Relaxed structures: amorphous Co56B26Hf18

A learned potential made each cell by melting and quenching, and DFT then relaxed it at 0 K.

A cell of the glass, with its volume free (26 B, 56 Co and 18 Hf atoms), relaxed in r2SCAN:
100
Lattice="10.3596 0 0 0 10.3596 0 0 0 10.3596" pbc="T T T"
B 5.908 8.69 0.103
Co 9.383 0.745 0.642
Co 1.004 2.06 0.646
Co 6.839 0.19 0.745
B 7.946 2.04 0.677
Co 9.408 5.86 0.7
B 1.833 8.013 0.702
Co 3.239 6.332 0.784
B 0.006 7.631 0.817
Co 3.815 2.373 0.864
B 2.56 9.578 1.125
Co 6.211 2.846 1.256
Co 9.103 3.398 1.439
Hf 1.671 4.375 1.378
Hf 8.05 8.483 1.361
B 2.333 0.937 1.585
Co 5.359 7.276 1.61
Hf 4.676 0.02 2.037
Hf 7.176 5.264 2.002
Co 1.181 6.725 2.212
Hf 0.478 9.599 2.164
Co 4.483 4.6 2.322
B 9.643 7.223 2.39
Co 3.08 8.157 2.482
B 4.771 2.506 2.775
B 2.943 5.982 2.8
Hf 7.537 1.238 2.924
Co 2.759 2.447 2.936
Co 9.74 5.115 3.101
Hf 0.178 2.293 3.264
B 4.893 8.207 3.266
Co 6.628 9.025 3.323
B 6.065 3.448 3.374
B 6.179 6.993 3.396
Co 2.444 0.115 3.573
Co 8.124 6.893 3.707
Co 8.053 3.493 3.946
B 10.351 6.895 3.911
Co 4.237 6.576 4.08
Co 1.534 5.437 4.28
Co 4.333 1.287 4.532
Co 6.276 5.158 4.492
Hf 8.973 9.048 4.492
Co 4.141 9.231 4.713
Co 0.486 0.326 4.83
B 8.32 5.281 4.783
B 2.242 1.904 4.892
Hf 3.891 3.986 4.891
Co 6.385 0.195 4.993
B 1.553 3.551 5.05
Hf 1.805 8.079 4.975
Co 9.986 4.093 5.23
Co 6.226 2.776 5.39
Co 9.695 6.488 5.736
Hf 8.655 1.561 5.762
B 0.627 2.199 5.769
Hf 6.551 7.329 5.828
Co 2.509 0.268 6.133
B 5.705 4.835 6.403
Co 3.972 6.689 6.411
Co 7.798 4.609 6.646
B 8.907 8.065 6.674
Co 7.534 9.43 6.707
Co 4.416 1.849 6.778
Co 0.042 9.48 6.79
Co 4.815 9.81 6.783
Co 2.198 2.739 6.868
Hf 1.623 5.46 7.01
Co 6.62 1.124 7.214
Co 9.93 3.258 7.321
Co 3.933 4.43 7.64
B 8.019 2.635 7.847
Co 5.952 3.312 7.829
Co 0.067 7.492 7.841
B 3.004 0.956 7.952
Co 8.003 6.928 7.996
Co 5.828 5.858 8.091
Hf 2.513 8.774 8.115
Hf 0.656 1.052 8.307
Co 5.562 8.202 8.351
Co 9.71 5.327 8.462
Co 3.606 6.574 8.744
Hf 8.224 9.548 8.963
Co 3.312 2.714 9.05
Co 1.246 3.761 9.061
Hf 5.009 0.373 9.281
Co 7.058 1.824 9.373
Co 9.389 2.581 9.462
B 2.78 4.974 9.474
Hf 7.561 4.377 9.562
Co 1.214 6.474 9.733
B 9.354 7.337 9.662
B 5.351 2.835 9.822
Co 0.314 9.05 9.813
Co 2.568 0.437 9.962
B 5.088 6.99 9.989
Co 7.06 6.861 10.082
B 10.075 4.222 10.231
Co 4.918 4.825 10.21
Co 3.856 8.583 10.343

A cell of the glass, with its volume free (26 B, 56 Co and 18 Hf atoms), relaxed in r2SCAN:
100
Lattice="10.3294 0 0 0 10.3294 0 0 0 10.3294" pbc="T T T"
Co 1.425 8.426 0.123
Hf 4.053 8.668 0.283
B 7.213 3.911 0.455
Co 6.067 0.362 0.619
B 1.09 4.72 0.771
Co 2.409 6.389 0.807
B 8.485 7.095 0.784
B 9.848 8.294 0.909
Co 8.062 9.172 0.907
Co 2.324 0.323 0.989
Hf 3.093 3.099 1.032
Co 6.449 7.369 1.064
Co 9.005 5.072 1.189
Co 5.851 2.686 1.295
Co 10.319 10.242 1.413
B 4.342 0.74 1.495
B 9.695 1.813 1.565
B 1.068 1.572 2.027
Co 8.303 3.082 1.957
Co 6.57 4.944 2.04
Co 0.508 3.505 2.233
Co 4.41 6.426 2.301
Hf 0.269 6.42 2.471
Co 5.178 9.221 2.496
Hf 7.627 0.717 2.65
Co 2.475 4.959 2.582
B 7.313 8.554 2.668
B 3.436 0.192 2.809
Co 4.593 3.99 2.935
Co 8.012 6.545 2.882
B 6.09 7.341 3.026
Hf 2.606 8.25 2.995
Co 9.424 8.813 3.073
Co 4.988 1.426 3.297
Co 1.53 0.107 3.498
Co 9.915 1.517 3.494
Co 6.671 2.992 3.792
Hf 2.484 2.433 3.945
B 1.012 4.514 3.938
Hf 9.079 3.906 4.425
B 9.18 7.13 4.387
Co 4.75 7.77 4.439
Co 6.271 9.89 4.441
Co 7.45 8.021 4.625
Hf 5.967 5.473 4.652
B 10.304 10.217 4.674
Co 3.914 10.04 4.755
Co 0.734 8.248 4.876
Hf 2.872 5.661 4.962
Co 8.41 1.197 5.234
Co 4.691 3.221 5.182
Co 0.172 5.977 5.199
Co 0.746 1.678 5.654
Co 7.961 5.98 5.818
B 7.774 9.648 5.811
Co 1.03 3.947 5.977
Co 3.089 7.992 5.963
Co 1.875 9.96 6.065
Hf 5.919 1.192 6.151
B 3.007 3.403 6.163
Co 7.184 3.563 6.231
Co 3.247 1.461 6.379
B 4.418 4.619 6.541
Co 9.856 10.15 6.56
Hf 5.925 8.133 6.705
Hf 9.215 7.84 6.793
B 4.006 9.993 6.952
Co 9.457 4.966 7.235
Co 1.338 6.208 7.305
Hf 9.243 2.343 7.449
B 2.52 4.547 7.359
Co 7.759 0.053 7.641
B 0.976 0.814 7.595
Co 5.984 5.233 7.598
Co 1.854 2.612 7.84
Co 3.78 6.102 7.758
Co 1.23 8.423 7.816
B 7.734 6.291 7.904
B 4.269 1.228 8.026
Co 4.165 3.277 7.99
B 7.744 4.416 8.046
B 0.673 4.184 8.132
Co 3.53 8.364 8.165
Co 5.409 9.997 8.548
Co 2.57 0.141 8.605
Hf 6.43 2.375 9.014
Co 5.624 7.258 9.014
B 2.384 6.954 9.147
Co 7.919 7.986 9.07
Hf 9.884 9.785 9.188
Co 2.211 4.782 9.331
Hf 10.207 6.339 9.502
B 7.362 10.142 9.503
Co 8.862 3.735 9.564
Co 7.401 5.673 9.784
Co 4.096 1.367 9.97
Hf 0.686 2.313 9.965
B 6.367 8.846 10.065
Hf 4.881 5.226 10.23
Co 8.484 1.316 10.317

A cell of the glass, with its volume free (26 B, 56 Co and 18 Hf atoms), relaxed in r2SCAN:
100
Lattice="10.3503 0 0 0 10.3503 0 0 0 10.3503" pbc="T T T"
Hf 9.476 0.199 0.067
Co 5.075 2.127 0.08
B 9.112 4.135 0.106
Co 8.888 6.099 0.186
Co 2.338 4.976 0.269
B 6.684 8.969 0.314
Co 6.672 6.763 0.356
Co 0.971 7.132 0.354
Co 5.026 10.174 0.471
Co 7.138 4.143 0.685
Hf 2.632 0.851 0.791
Co 2.999 8.599 1.127
Co 8.995 2.475 1.201
B 1.891 3.321 1.456
Co 0.255 4.708 1.494
Co 4.043 6.486 1.543
Hf 6.969 0.938 1.72
B 5.682 3.253 1.664
Co 0.799 9.296 1.766
B 8.639 4.437 1.863
Hf 8.556 8.1 1.931
Co 3.781 3.9 1.995
Co 5.889 8.438 2.036
B 4.258 9.738 2.196
Co 0.825 1.743 2.286
Co 9.336 0.343 2.535
Co 4.562 1.496 2.469
Hf 6.126 5.639 2.703
B 2.716 2.288 2.784
Hf 1.337 6.761 2.925
Co 7.314 3.385 3.117
Co 9.598 3.137 3.322
B 5.303 3.188 3.33
Co 8.926 5.72 3.337
Co 1.686 3.978 3.386
B 10.276 8.836 3.443
B 5.457 10.136 3.394
Co 4.202 8.025 3.638
B 8.193 1.588 3.849
Co 3.607 5.568 3.769
Co 7.602 9.799 3.903
Hf 2.915 0.065 4.065
B 1.7 2.146 4.232
B 0.1 4.786 4.183
Co 7.08 7.561 4.161
Co 6.144 1.519 4.446
Co 3.705 2.795 4.543
Hf 10.275 0.526 4.762
Co 1.383 8.536 4.79
B 2.849 7.194 4.915
Co 9.399 7.726 4.876
Co 5.634 4.107 5.018
Co 7.424 5.505 5.126
Co 5.773 9.307 5.226
Co 0.403 3.103 5.339
B 7.958 0.785 5.428
Hf 2.059 5.059 5.734
Hf 8.17 3.156 5.828
Hf 5.082 6.509 5.871
Co 9.698 5.33 6.005
Co 4.405 0.637 6.087
B 5.236 2.524 6.147
Co 3.604 8.658 6.221
B 0.093 8.793 6.37
Co 8.39 9.461 6.536
Co 7.667 7.319 6.572
Hf 2.314 2.09 6.801
Co 1.769 9.957 6.774
Co 6.659 1.028 6.908
Co 1.623 7.355 6.85
B 0.093 3.564 7.14
Co 4.014 4.089 7.091
B 7.877 5.461 7.248
Co 6.372 4.242 7.403
Hf 9.655 1.072 7.51
Co 6.086 8.928 7.475
B 4.424 7.855 7.915
Co 5.117 2.262 8.134
Co 1.428 4.675 8.145
Hf 9.764 6.835 8.059
Co 3.541 6.124 8.248
Co 6.227 6.625 8.277
Co 9.19 4.375 8.41
Co 0.088 9.165 8.362
Hf 4.054 10.327 8.501
Co 2.454 8.36 8.849
Co 1.528 0.55 8.938
B 1.729 6.394 9.012
Co 6.787 0.101 9.203
Hf 7.546 2.524 9.213
Co 3.149 3.008 9.198
B 7.402 5.194 9.191
Co 7.955 8.413 9.181
Hf 0.609 2.801 9.75
Hf 4.979 4.87 9.937
B 0.347 5.324 9.851
Co 4.836 7.931 9.85
B 9.787 8.202 10.124
B 3.038 6.916 10.193
B 1.199 9.189 10.157

A cell of the glass, with its volume free (26 B, 56 Co and 18 Hf atoms), relaxed in r2SCAN:
100
Lattice="10.353 0 0 0 10.353 0 0 0 10.353" pbc="T T T"
Co 4.653 2.164 0.025
B 2.754 3.327 0.047
Co 9.81 6.232 0.101
Hf 3.554 9.64 0.087
Co 6.042 0.182 0.241
B 7.248 8.836 0.218
B 9.579 2.586 0.338
Co 2.375 1.556 0.739
Co 5.436 7.398 0.748
Co 9.81 8.727 0.693
B 10.17 4.246 0.76
Co 3.123 6.929 0.923
B 5.905 3.687 0.952
Co 1.753 4.718 1.012
Hf 8.445 0.631 1.17
B 1.048 6.767 1.208
B 1.446 8.571 1.213
Hf 8.048 7.047 1.745
Co 6.161 1.844 1.949
Co 0.466 2.769 2.032
Hf 8.091 3.653 2
Co 5.687 5.386 2.041
Co 0.841 10.328 2.039
Co 4.123 0.667 2.305
Hf 3.908 3.258 2.351
Co 10.108 5.47 2.449
Co 2.79 9.037 2.626
Hf 6.065 9.296 2.645
B 1.938 1.562 2.668
Co 0.527 7.879 2.854
Co 8.958 9.299 2.942
Co 4.24 7.208 3.031
Hf 2.215 5.501 3.228
B 6.122 6.682 3.499
Co 7.541 1.131 3.634
Co 7.777 5.455 3.725
B 4.727 5.309 3.879
B 9.373 6.791 3.876
Co 6.041 3.795 4.118
Co 2.75 0.664 4.208
Hf 10.094 0.946 4.206
Co 1.791 2.837 4.242
B 2.503 7.742 4.187
Co 7.544 7.814 4.244
B 7.852 9.731 4.622
Hf 5.264 1.369 4.743
Hf 9.985 4.138 4.738
B 5.618 7.951 4.723
Co 4.018 9.059 4.663
Co 0.822 6.7 4.916
Co 1.416 9.278 4.88
Co 3.657 3.95 5.056
Co 9.594 8.595 5.139
Co 7.821 2.644 5.252
Co 3.591 6.401 5.26
B 7.472 4.599 5.483
Co 6.025 6.121 5.527
B 1.92 5.09 5.673
B 3.089 2.114 5.754
Co 8.757 6.265 5.773
Co 8.073 0.49 6.287
Co 1.491 0.907 6.31
Co 3.745 0.186 6.492
Co 9.873 2.063 6.733
Co 1.595 3.3 6.665
Co 4.927 8.206 6.687
B 10 7.367 6.788
Hf 5.537 3.789 6.902
Co 0.364 5.448 6.927
Hf 2.155 7.687 6.895
Hf 7.511 8.317 6.894
B 7.293 5.578 6.963
Co 10.11 9.87 6.975
Co 8.539 4.042 7.146
B 4.475 6.296 7.119
B 7.606 2.248 7.221
Co 3.096 5.021 7.316
B 0.008 3.68 7.921
Hf 5.934 0.64 7.961
B 4.075 9.293 8.075
Co 2.147 9.794 8.144
Co 6.084 6.399 8.217
Hf 3.054 2.109 8.331
Co 8.613 6.29 8.359
B 7.192 4.693 8.52
Co 10.131 8.208 8.514
Co 8.794 1.824 8.869
Co 3.806 7.316 8.854
Co 5.774 8.745 9.025
Hf 1.438 5.422 9.108
Co 8.267 9.868 9.063
Co 6.703 2.907 9.485
Co 9.021 4.142 9.497
Co 0.868 2.954 9.623
Hf 0.533 0.331 9.739
B 7.005 7.257 9.733
B 8.617 7.881 9.718
Hf 4.491 4.929 9.773
Co 1.561 7.932 9.756
Co 6.998 5.315 10.351
